Relaxed structures from a DFT study of Mg on Au's site at the intrinsic stacking fault on (111) in Au (Fm-3m)

They can include metastable forms, forms that only their symmetry keeps from distorting, and reference structures, such as a clean host or a free molecule. Many lattices were held, and may come from another functional. Learned potentials proposed many of the starting structures, and made any amorphous part.

A periodic cell with the fault and a point defect at one site (131 Au and 1 Mg atoms), relaxed in r2SCAN:
132
Lattice="8.7537 -5.054 0 0 10.108 0 0 0 26.2549" pbc="T T T"
Au 5.836 -3.37 2.362
Au 1.459 -0.843 2.362
Au 4.376 -0.842 2.36
Au 7.295 -0.842 2.362
Au 0 1.685 2.362
Au 2.918 1.685 2.362
Au 5.836 1.684 2.362
Au 1.459 4.211 2.36
Au 4.376 4.212 2.362
Au 7.295 4.212 2.36
Au 0 6.739 2.362
Au 2.918 6.739 2.362
Au 7.295 -4.211 4.746
Au 2.917 -1.685 4.746
Au 5.833 -1.683 4.742
Au 1.459 0.842 4.746
Au 4.377 0.843 4.746
Au 7.295 0.842 4.746
Au -0.001 3.369 4.746
Au 2.918 3.369 4.746
Au 5.839 3.371 4.742
Au 1.459 5.893 4.742
Au 4.377 5.896 4.746
Au 0.001 8.423 4.746
Au 4.374 -2.526 7.129
Au 7.292 -2.525 7.126
Au 0.003 0.001 7.132
Au 2.915 0.001 7.132
Au 5.833 0.002 7.129
Au 1.459 2.524 7.132
Au 4.38 2.529 7.126
Au 7.298 2.528 7.129
Au 0 5.051 7.129
Au 2.918 5.051 7.129
Au 5.838 5.056 7.129
Au 1.459 7.578 7.126
Au 5.835 -3.366 9.511
Au 1.459 -0.827 9.538
Au 4.374 -0.84 9.514
Au 7.291 -0.843 9.511
Au 0.014 1.677 9.538
Au 2.904 1.677 9.538
Au 5.837 1.688 9.511
Au 1.459 4.208 9.514
Au 4.38 4.211 9.511
Au 7.298 4.214 9.514
Au 0.003 6.736 9.511
Au 2.915 6.736 9.511
Au 7.323 -4.211 11.903
Au 2.903 -1.661 11.903
Au 5.835 -1.684 11.903
Mg 1.459 0.842 11.913
Au 4.349 0.843 11.903
Au 7.295 0.842 11.902
Au 0.014 3.345 11.903
Au 2.904 3.345 11.903
Au 5.837 3.37 11.903
Au 1.459 5.895 11.903
Au 4.377 5.896 11.902
Au 0.014 8.447 11.903
Au 5.834 -3.367 14.306
Au 1.459 -0.832 14.283
Au 4.373 -0.84 14.308
Au 7.291 -0.842 14.306
Au 0.009 1.679 14.283
Au 2.909 1.679 14.283
Au 5.838 1.687 14.306
Au 1.459 4.207 14.308
Au 4.38 4.212 14.306
Au 7.299 4.214 14.308
Au 0.001 6.736 14.306
Au 2.917 6.736 14.306
Au 7.294 -4.211 16.701
Au 2.918 -1.685 16.701
Au 5.836 -1.685 16.699
Au 1.459 0.842 16.695
Au 4.377 0.843 16.701
Au 7.295 0.842 16.701
Au 0 3.369 16.701
Au 2.918 3.369 16.701
Au 5.835 3.369 16.699
Au 1.459 5.897 16.699
Au 4.377 5.896 16.701
Au 0 8.423 16.701
Au 4.379 -2.527 19.085
Au 7.295 -2.527 19.083
Au 0 0 19.082
Au 2.918 0 19.082
Au 5.837 -0.001 19.085
Au 1.459 2.527 19.082
Au 4.377 2.527 19.083
Au 7.293 2.527 19.085
Au 0.001 5.056 19.085
Au 2.917 5.056 19.085
Au 5.835 5.053 19.085
Au 1.459 7.581 19.083
Au 5.837 -3.37 21.467
Au 1.459 -0.842 21.466
Au 4.377 -0.842 21.466
Au 7.296 -0.843 21.467
Au 0 1.685 21.466
Au 2.918 1.685 21.466
Au 5.835 1.684 21.467
Au 1.459 4.211 21.466
Au 4.376 4.211 21.467
Au 7.295 4.212 21.466
Au 0 6.74 21.467
Au 2.918 6.74 21.467
Au 7.295 -4.212 23.85
Au 2.918 -1.685 23.85
Au 5.836 -1.685 23.849
Au 1.459 0.842 23.848
Au 4.377 0.842 23.85
Au 7.295 0.842 23.849
Au 0 3.37 23.85
Au 2.918 3.37 23.85
Au 5.836 3.369 23.849
Au 1.459 5.896 23.849
Au 4.377 5.896 23.849
Au 0 8.423 23.85
Au 4.377 -2.527 26.233
Au 7.295 -2.527 26.232
Au 0.001 0.001 26.233
Au 2.917 0.001 26.233
Au 5.836 0 26.233
Au 1.459 2.526 26.233
Au 4.377 2.527 26.232
Au 7.295 2.527 26.233
Au 0 5.054 26.233
Au 2.918 5.054 26.233
Au 5.836 5.054 26.233
Au 1.459 7.581 26.232

A periodic cell with the fault and a point defect at one site (131 Au and 1 Mg atoms), relaxed in r2SCAN:
132
Lattice="8.7537 -5.054 0 0 10.108 0 0 0 26.2549" pbc="T T T"
Au 5.836 -3.369 2.361
Au 1.459 -0.843 2.362
Au 4.377 -0.843 2.362
Au 7.292 -0.84 2.358
Au 0 1.685 2.362
Au 2.918 1.685 2.362
Au 5.836 1.685 2.362
Au 1.458 4.212 2.362
Au 4.378 4.212 2.362
Au 7.298 4.214 2.358
Au 0 6.739 2.361
Au 2.918 6.735 2.358
Au 7.297 -4.21 4.746
Au 5.833 -1.684 4.746
Au 8.75 -1.683 4.742
Au 1.462 0.844 4.747
Au 4.374 0.844 4.747
Au 7.293 0.844 4.746
Au 2.918 3.366 4.747
Au 5.839 3.371 4.742
Au 1.458 5.894 4.746
Au 4.378 5.894 4.746
Au 0.002 8.424 4.746
Au 2.918 8.419 4.742
Au 7.296 -2.524 7.131
Au 0.002 0.001 7.128
Au 5.834 0.001 7.128
Au 8.752 -0.002 7.131
Au 7.294 2.53 7.131
Au 2.918 5.051 7.128
Au 5.838 5.052 7.131
Au 1.462 7.58 7.131
Au 4.374 7.58 7.131
Au 2.918 0.016 7.151
Au 1.473 2.519 7.151
Au 4.363 2.519 7.151
Au 5.836 -3.369 9.509
Au 1.474 -0.817 9.51
Au 4.362 -0.817 9.51
Au 7.295 -0.843 9.51
Au 0.029 1.685 9.51
Mg 2.918 1.685 9.52
Au 5.807 1.685 9.51
Au 1.473 4.187 9.51
Au 4.363 4.187 9.51
Au 7.294 4.211 9.51
Au 0 6.739 9.509
Au 2.918 6.739 9.51
Au 2.918 -1.682 11.905
Au 5.837 -1.684 11.898
Au 1.468 0.848 11.881
Au 4.367 0.848 11.881
Au 7.295 0.841 11.898
Au 0.003 3.368 11.905
Au 2.918 3.358 11.881
Au 5.833 3.368 11.905
Au 8.752 3.37 11.898
Au 1.46 5.897 11.898
Au 4.375 5.897 11.898
Au 7.295 5.895 11.898
Au 5.836 -3.369 14.307
Au 8.753 -3.369 14.31
Au 4.377 -0.843 14.31
Au 7.293 -0.841 14.306
Au 2.918 1.685 14.304
Au 5.837 1.685 14.31
Au 1.458 4.212 14.31
Au 4.378 4.212 14.31
Au 7.297 4.213 14.306
Au 0 6.739 14.307
Au 2.918 6.736 14.306
Au 1.459 9.264 14.31
Au 7.294 -4.212 16.702
Au 5.836 -1.685 16.702
Au 8.752 -1.684 16.702
Au 1.459 0.843 16.7
Au 4.377 0.843 16.7
Au 7.296 0.842 16.702
Au 2.918 3.369 16.7
Au 5.837 3.37 16.702
Au 1.459 5.897 16.702
Au 4.377 5.897 16.702
Au -0.001 8.423 16.702
Au 2.918 8.422 16.702
Au 4.377 -2.526 19.085
Au 7.295 -2.528 19.085
Au 0 0 19.083
Au 2.918 0 19.083
Au 5.836 0 19.083
Au 1.459 2.527 19.083
Au 4.377 2.527 19.083
Au 7.294 2.526 19.085
Au 0.001 5.054 19.085
Au 2.918 5.054 19.083
Au 5.835 5.054 19.085
Au 1.459 7.582 19.085
Au 5.836 -3.369 21.467
Au 1.458 -0.842 21.467
Au 4.377 -0.842 21.467
Au 7.295 -0.842 21.467
Au 0 1.684 21.467
Au 2.918 1.685 21.465
Au 5.836 1.684 21.467
Au 1.459 4.212 21.467
Au 4.376 4.212 21.467
Au 7.295 4.212 21.467
Au 0 6.739 21.467
Au 2.918 6.739 21.467
Au 2.918 -1.684 23.849
Au 1.46 0.843 23.849
Au 4.376 0.843 23.849
Au 0 3.369 23.849
Au 2.918 3.368 23.849
Au 5.836 3.369 23.849
Au 7.295 -4.211 23.85
Au 5.836 -1.685 23.85
Au 7.295 0.843 23.85
Au 1.459 5.896 23.85
Au 4.377 5.896 23.85
Au 0 8.423 23.85
Au 4.377 -2.527 26.233
Au 7.295 -2.527 26.233
Au 0.001 0.001 26.231
Au 2.918 0 26.234
Au 5.835 0.001 26.231
Au 1.459 2.527 26.234
Au 4.377 2.527 26.234
Au 7.294 2.527 26.233
Au 0 5.054 26.233
Au 2.918 5.053 26.231
Au 5.835 5.054 26.233
Au 1.459 7.581 26.233

A periodic cell with the fault and a point defect at one site (131 Au and 1 Mg atoms), relaxed in r2SCAN:
132
Lattice="8.7537 -5.054 0 0 10.108 0 0 0 26.2549" pbc="T T T"
Au 5.832 -3.367 2.358
Au 1.456 -0.841 2.363
Au 4.375 -0.84 2.363
Au 7.294 -0.845 2.363
Au 0 1.682 2.363
Au 2.922 1.687 2.358
Au 5.838 1.685 2.363
Au 1.46 4.209 2.363
Au 4.379 4.214 2.363
Au 7.297 4.213 2.363
Au 0 6.734 2.358
Au 2.915 6.739 2.363
Au 2.916 -1.683 4.745
Au 5.834 -1.687 4.748
Au 4.376 0.845 4.748
Au 7.297 0.842 4.748
Au 0 3.367 4.745
Au 2.92 3.367 4.748
Au 5.838 3.371 4.745
Au 1.456 5.895 4.748
Au 4.378 5.899 4.748
Au 7.308 -4.219 4.766
Au 1.446 0.835 4.766
Au 0 8.438 4.766
Au 7.309 -2.552 7.128
Au 4.377 -2.527 7.128
Mg 0 0 7.129
Au 2.889 0 7.128
Au 5.836 0 7.128
Au 1.445 2.502 7.128
Au 4.377 2.527 7.128
Au 7.309 2.552 7.128
Au 0 5.054 7.128
Au 2.918 5.054 7.128
Au 5.865 5.054 7.128
Au 1.444 7.606 7.128
Au 5.838 -3.37 9.51
Au 1.446 -0.835 9.488
Au 4.376 -0.845 9.507
Au 7.297 -0.841 9.507
Au 0 1.67 9.488
Au 2.916 1.683 9.51
Au 5.834 1.686 9.507
Au 1.456 4.213 9.507
Au 4.377 4.209 9.507
Au 7.307 4.219 9.488
Au 0 6.741 9.51
Au 2.92 6.74 9.507
Au 7.298 -4.213 11.9
Au 2.922 -1.687 11.906
Au 5.839 -1.685 11.901
Au 1.456 0.841 11.9
Au 4.375 0.84 11.901
Au 7.294 0.845 11.901
Au 0 3.374 11.906
Au 2.915 3.369 11.901
Au 5.832 3.367 11.906
Au 1.46 5.899 11.901
Au 4.379 5.894 11.901
Au 0 8.427 11.9
Au 5.836 -3.369 14.308
Au 1.46 -0.843 14.308
Au 4.378 -0.842 14.31
Au 7.293 -0.841 14.31
Au 0 1.686 14.308
Au 2.918 1.685 14.308
Au 5.836 1.683 14.31
Au 1.46 4.213 14.31
Au 4.375 4.212 14.31
Au 7.294 4.211 14.308
Au 0 6.738 14.308
Au 2.918 6.737 14.31
Au 7.295 -4.212 16.701
Au 2.918 -1.685 16.701
Au 5.836 -1.685 16.703
Au 1.459 0.842 16.701
Au 4.376 0.842 16.703
Au 7.295 0.843 16.703
Au 0 3.369 16.701
Au 2.918 3.369 16.703
Au 5.836 3.369 16.701
Au 1.459 5.897 16.703
Au 4.377 5.896 16.703
Au 0 8.423 16.701
Au 4.377 -2.527 19.085
Au 7.295 -2.527 19.085
Au 0 0 19.083
Au 2.918 -0.001 19.085
Au 5.836 0 19.084
Au 1.458 2.527 19.085
Au 4.377 2.527 19.085
Au 7.294 2.527 19.085
Au 0 5.054 19.085
Au 2.918 5.054 19.084
Au 5.836 5.053 19.085
Au 1.46 7.581 19.085
Au 5.836 -3.369 21.466
Au 1.458 -0.842 21.467
Au 4.377 -0.842 21.467
Au 7.294 -0.842 21.467
Au 0 1.683 21.467
Au 2.918 1.685 21.466
Au 5.836 1.684 21.467
Au 1.459 4.212 21.467
Au 4.377 4.212 21.467
Au 7.296 4.212 21.467
Au 0 6.739 21.466
Au 2.918 6.738 21.467
Au 2.917 -1.684 23.848
Au 5.836 -1.685 23.85
Au 4.376 0.842 23.85
Au 7.295 0.843 23.85
Au 0 3.368 23.848
Au 2.918 3.369 23.85
Au 5.837 3.37 23.848
Au 1.459 5.897 23.85
Au 4.377 5.896 23.85
Au 7.295 -4.212 23.851
Au 1.459 0.842 23.851
Au 0 8.423 23.851
Au 4.374 -2.525 26.23
Au 7.294 -2.527 26.234
Au 0 0 26.233
Au 2.918 0 26.234
Au 5.836 0 26.233
Au 1.46 2.527 26.234
Au 4.38 2.529 26.23
Au 7.295 2.526 26.234
Au 0 5.05 26.23
Au 2.918 5.054 26.233
Au 5.835 5.054 26.234
Au 1.459 7.58 26.234

A periodic cell with the fault and a point defect at one site (131 Au and 1 Mg atoms), relaxed in r2SCAN:
132
Lattice="8.7537 -5.054 0 0 10.108 0 0 0 26.2549" pbc="T T T"
Au 2.918 0.015 0
Au 1.472 2.52 0
Au 4.364 2.52 0
Au 5.836 -3.369 2.361
Au 1.473 -0.818 2.361
Au 4.363 -0.818 2.361
Au 7.295 -0.842 2.361
Au 0.029 1.685 2.361
Mg 2.918 1.685 2.362
Au 5.807 1.685 2.361
Au 1.473 4.187 2.361
Au 4.363 4.187 2.361
Au 7.295 4.212 2.361
Au 0 6.739 2.361
Au 2.918 6.739 2.361
Au 2.918 -1.682 4.744
Au 5.838 -1.683 4.741
Au 1.472 0.85 4.723
Au 4.364 0.85 4.723
Au 7.294 0.84 4.741
Au 0.002 3.368 4.744
Au 2.918 3.354 4.723
Au 5.834 3.368 4.744
Au 8.752 3.371 4.741
Au 1.462 5.897 4.741
Au 4.374 5.897 4.741
Au 7.295 5.894 4.741
Au 4.378 -2.525 7.126
Au 7.296 -2.529 7.126
Au 2.918 0.003 7.125
Au 5.839 -0.002 7.131
Au 1.461 2.526 7.125
Au 4.375 2.526 7.125
Au 7.293 2.525 7.126
Au 0.002 5.053 7.126
Au 2.918 5.058 7.131
Au 5.833 5.053 7.126
Au 8.75 5.052 7.131
Au 1.458 7.583 7.126
Au 5.836 -3.369 9.51
Au 1.458 -0.843 9.509
Au 4.377 -0.843 9.509
Au 7.298 -0.844 9.513
Au 0 1.684 9.509
Au 2.918 1.685 9.51
Au 5.836 1.684 9.509
Au 1.459 4.212 9.509
Au 4.377 4.212 9.509
Au 7.292 4.21 9.513
Au 0 6.739 9.51
Au 2.918 6.742 9.513
Au 7.295 -4.211 11.903
Au 2.918 -1.683 11.904
Au 5.835 -1.684 11.903
Au 1.459 0.842 11.901
Au 4.377 0.842 11.901
Au 7.294 0.843 11.903
Au 0.001 3.369 11.904
Au 2.918 3.37 11.901
Au 5.835 3.369 11.904
Au 1.459 5.896 11.903
Au 4.377 5.896 11.903
Au 0.001 8.424 11.903
Au 5.836 -3.369 14.308
Au 1.458 -0.842 14.309
Au 4.378 -0.842 14.309
Au 7.296 -0.843 14.309
Au 0 1.684 14.309
Au 2.918 1.685 14.307
Au 5.836 1.684 14.309
Au 1.46 4.212 14.309
Au 4.376 4.212 14.309
Au 7.294 4.211 14.309
Au 0 6.739 14.308
Au 2.918 6.739 14.309
Au 7.295 -4.211 16.702
Au 2.918 -1.684 16.701
Au 5.836 -1.685 16.702
Au 1.46 0.843 16.702
Au 4.376 0.843 16.702
Au 7.295 0.843 16.702
Au 0 3.369 16.701
Au 2.918 3.368 16.702
Au 5.836 3.369 16.701
Au 1.459 5.896 16.702
Au 4.377 5.896 16.702
Au 0 8.423 16.702
Au 4.377 -2.526 19.085
Au 7.295 -2.527 19.085
Au 0.001 0.001 19.083
Au 2.918 0 19.086
Au 5.835 0.001 19.083
Au 1.459 2.527 19.086
Au 4.377 2.527 19.086
Au 7.294 2.527 19.085
Au 0 5.054 19.085
Au 2.918 5.053 19.083
Au 5.835 5.054 19.085
Au 1.459 7.581 19.085
Au 5.836 -3.369 21.467
Au 1.459 -0.843 21.468
Au 4.377 -0.843 21.468
Au 7.292 -0.84 21.464
Au 0 1.685 21.468
Au 2.918 1.685 21.467
Au 5.836 1.685 21.468
Au 1.458 4.212 21.468
Au 4.377 4.212 21.468
Au 7.298 4.214 21.464
Au 0 6.739 21.467
Au 2.918 6.735 21.464
Au 8.75 -1.683 23.846
Au 5.839 3.371 23.846
Au 2.918 8.419 23.846
Au 7.297 -4.21 23.851
Au 5.833 -1.684 23.851
Au 1.461 0.844 23.852
Au 4.374 0.844 23.852
Au 7.293 0.844 23.851
Au 2.918 3.367 23.852
Au 1.458 5.894 23.851
Au 4.378 5.894 23.851
Au 0.002 8.424 23.851
Au 7.295 -2.524 26.236
Au 0.002 0.001 26.233
Au 5.834 0.001 26.233
Au 8.752 -0.002 26.236
Au 7.294 2.53 26.236
Au 2.918 5.052 26.233
Au 5.838 5.052 26.236
Au 1.462 7.58 26.236
Au 4.374 7.58 26.236

A periodic cell with the fault and a point defect at one site (131 Au and 1 Mg atoms), relaxed in r2SCAN:
132
Lattice="8.7537 -5.054 0 0 10.108 0 0 0 26.2549" pbc="T T T"
Au 1.446 -0.835 2.34
Au 0 1.67 2.34
Au 7.308 4.219 2.34
Au 5.838 -3.371 2.361
Au 4.376 -0.845 2.358
Au 7.298 -0.841 2.358
Au 2.916 1.683 2.361
Au 5.834 1.687 2.358
Au 1.456 4.212 2.358
Au 4.378 4.209 2.358
Au 0 6.741 2.361
Au 2.92 6.741 2.358
Au 7.297 -4.213 4.742
Au 2.921 -1.687 4.748
Au 5.838 -1.685 4.743
Au 1.457 0.841 4.742
Au 4.375 0.84 4.743
Au 7.294 0.845 4.743
Au 0 3.373 4.748
Au 2.915 3.369 4.743
Au 5.832 3.367 4.748
Au 1.46 5.899 4.743
Au 4.379 5.894 4.743
Au 0 8.426 4.742
Au 4.38 -2.529 7.13
Au 7.295 -2.526 7.126
Au 0 0 7.127
Au 2.918 0 7.126
Au 5.836 0 7.127
Au 1.459 2.528 7.126
Au 4.374 2.525 7.13
Au 7.294 2.527 7.126
Au 0 5.058 7.13
Au 2.918 5.054 7.127
Au 5.835 5.054 7.126
Au 1.46 7.581 7.126
Au 5.837 -3.37 9.511
Au 1.459 -0.842 9.508
Au 4.376 -0.842 9.51
Au 7.295 -0.843 9.51
Au 0 1.685 9.508
Au 2.917 1.684 9.511
Au 5.836 1.685 9.51
Au 1.459 4.211 9.51
Au 4.377 4.212 9.51
Au 7.295 4.212 9.508
Au 0 6.74 9.511
Au 2.917 6.739 9.51
Au 7.296 -4.212 11.902
Au 2.918 -1.685 11.903
Au 5.836 -1.684 11.902
Au 1.458 0.842 11.902
Au 4.377 0.842 11.902
Au 7.294 0.842 11.902
Au 0 3.369 11.903
Au 2.918 3.37 11.902
Au 5.836 3.369 11.903
Au 1.459 5.896 11.902
Au 4.377 5.896 11.902
Au 0 8.424 11.902
Au 5.836 -3.369 14.308
Au 1.458 -0.842 14.309
Au 4.377 -0.842 14.309
Au 7.294 -0.842 14.309
Au 0 1.684 14.309
Au 2.918 1.685 14.308
Au 5.836 1.684 14.309
Au 1.459 4.212 14.309
Au 4.377 4.212 14.309
Au 7.296 4.212 14.309
Au 0 6.739 14.308
Au 2.918 6.738 14.309
Au 7.295 -4.212 16.703
Au 2.917 -1.684 16.7
Au 5.836 -1.685 16.702
Au 1.459 0.842 16.703
Au 4.376 0.842 16.702
Au 7.295 0.843 16.702
Au 0 3.368 16.7
Au 2.917 3.369 16.702
Au 5.837 3.37 16.7
Au 1.459 5.897 16.702
Au 4.377 5.896 16.702
Au 0 8.423 16.703
Au 4.374 -2.525 19.081
Au 7.294 -2.527 19.085
Au 0 0 19.085
Au 2.918 0 19.085
Au 5.836 0 19.084
Au 1.46 2.527 19.085
Au 4.38 2.529 19.081
Au 7.295 2.526 19.085
Au 0 5.05 19.081
Au 2.918 5.054 19.084
Au 5.835 5.054 19.085
Au 1.459 7.58 19.085
Au 5.832 -3.367 21.464
Au 1.457 -0.841 21.469
Au 4.375 -0.84 21.469
Au 7.294 -0.845 21.469
Au 0 1.682 21.469
Au 2.921 1.687 21.464
Au 5.838 1.685 21.469
Au 1.46 4.209 21.469
Au 4.379 4.213 21.469
Au 7.297 4.213 21.469
Au 0 6.735 21.464
Au 2.915 6.739 21.469
Au 7.308 -4.219 23.871
Au 2.916 -1.683 23.85
Au 5.834 -1.687 23.853
Au 1.446 0.835 23.871
Au 4.376 0.845 23.853
Au 7.298 0.841 23.853
Au 0 3.367 23.85
Au 2.92 3.367 23.853
Au 5.838 3.371 23.85
Au 1.456 5.895 23.853
Au 4.378 5.899 23.853
Au 0 8.438 23.871
Au 7.309 -2.552 26.233
Au 4.377 -2.527 26.233
Mg 0 0 26.233
Au 2.889 0 26.233
Au 5.836 0 26.233
Au 1.445 2.502 26.233
Au 4.377 2.527 26.233
Au 7.309 2.552 26.233
Au 0 5.054 26.233
Au 2.918 5.054 26.233
Au 5.865 5.054 26.233
Au 1.445 7.606 26.233
